Relaxed crystal structures

Fe4BSb2 (I4/mcm), relaxed in r2SCAN:
{"group": "I4/mcm", "cell": {"a": 9.791, "c": 4.202}, "sites": [["Fe", "16k", 0.0739, 0.1807, 0], ["Sb", "8h", 0.1474, 0.6474, 0], ["B", "4a", 0, 0, 0.25]]}

Fe4BAs2 (I4/mcm), relaxed in r2SCAN:
{"group": "I4/mcm", "cell": {"a": 9.06, "c": 4.167}, "sites": [["Fe", "16k", 0.0815, 0.1976, 0], ["As", "8h", 0.146, 0.646, 0], ["B", "4a", 0, 0, 0.25]]}

Fe4Ge2B (I4/mcm), relaxed in r2SCAN:
{"group": "I4/mcm", "cell": {"a": 9.025, "c": 4.122}, "sites": [["Fe", "16k", 0.0807, 0.199, 0], ["Ge", "8h", 0.1416, 0.6416, 0], ["B", "4a", 0, 0, 0.25]]}

Mn4BAs2 (I4/mcm), relaxed in r2SCAN:
{"group": "I4/mcm", "cell": {"a": 9.152, "c": 4.494}, "sites": [["Mn", "16k", 0.0798, 0.1982, 0], ["As", "8h", 0.1488, 0.6488, 0], ["B", "4a", 0, 0, 0.25]]}

Fe2Co2BAs2 (I4/m), relaxed in r2SCAN:
{"group": "I4/m", "cell": {"a": 8.862, "c": 4.229}, "sites": [["Fe", "8h", 0.082, 0.2018, 0], ["Co", "8h", 0.3083, 0.423, 0], ["As", "8h", 0.1506, 0.649, 0], ["B", "4e", 0, 0, 0.2472]]}

Fe4GeBAs (P4/mbm), relaxed in r2SCAN:
{"group": "P4/mbm", "cell": {"a": 9.044, "c": 4.156}, "sites": [["Fe", "8i", 0.0819, 0.1995, 0], ["Fe", "8j", 0.1966, 0.0798, 0.5], ["As", "4g", 0.1469, 0.6469, 0], ["Ge", "4h", 0.3574, 0.8574, 0.5], ["B", "4e", 0, 0, 0.2421]]}

Fe9B2As4 (I-42m), relaxed in r2SCAN:
{"group": "I-42m", "cell": {"a": 9.136, "c": 4.265}, "sites": [["Fe", "2a", 0, 0, 0], ["Fe", "16j", 0.079, 0.3051, 0.2491], ["As", "8i", 0.1521, 0.1521, 0.7143], ["B", "4c", 0, 0.5, 0]]}

Fe12B4As3 (P42/mmc), relaxed in r2SCAN:
{"group": "P4_2/mmc", "cell": {"a": 10.024, "c": 4.145}, "sites": [["Fe", "4j", 0.2497, 0, 0], ["Fe", "4l", 0.12, 0, 0.5], ["Fe", "8q", 0.3608, 0.252, 0], ["Fe", "8q", 0.118, 0.3621, 0], ["B", "8n", 0.1806, 0.1806, 0.25], ["As", "4m", 0.3197, 0.5, 0], ["As", "2d", 0, 0.5, 0.5]]}

Mn2Fe2BAs2 (I4/m), relaxed in r2SCAN:
{"group": "I4/m", "cell": {"a": 9.114, "c": 4.247}, "sites": [["Mn", "8h", 0.0849, 0.2011, 0], ["Fe", "8h", 0.3037, 0.4194, 0], ["As", "8h", 0.1476, 0.646, 0], ["B", "4e", 0, 0, 0.2492]]}

Mn2Fe2BSb2 (I4/m), relaxed in r2SCAN:
{"group": "I4/m", "cell": {"a": 9.783, "c": 4.305}, "sites": [["Mn", "8h", 0.0763, 0.1826, 0], ["Fe", "8h", 0.3153, 0.4269, 0], ["Sb", "8h", 0.1466, 0.6472, 0], ["B", "4e", 0, 0, 0.2699]]}

MnFe3BAs2 (P42/m), relaxed in r2SCAN:
{"group": "P4_2/m", "cell": {"a": 9.102, "c": 4.225}, "sites": [["Mn", "4j", 0.5828, 0.1978, 0], ["Fe", "4j", 0.3059, 0.0807, 0], ["Fe", "4j", 0.8026, 0.4153, 0], ["Fe", "4j", 0.078, 0.3005, 0], ["As", "4j", 0.6511, 0.6473, 0], ["As", "4j", 0.8548, 0.1439, 0], ["B", "4i", 0, 0.5, 0.2332]]}
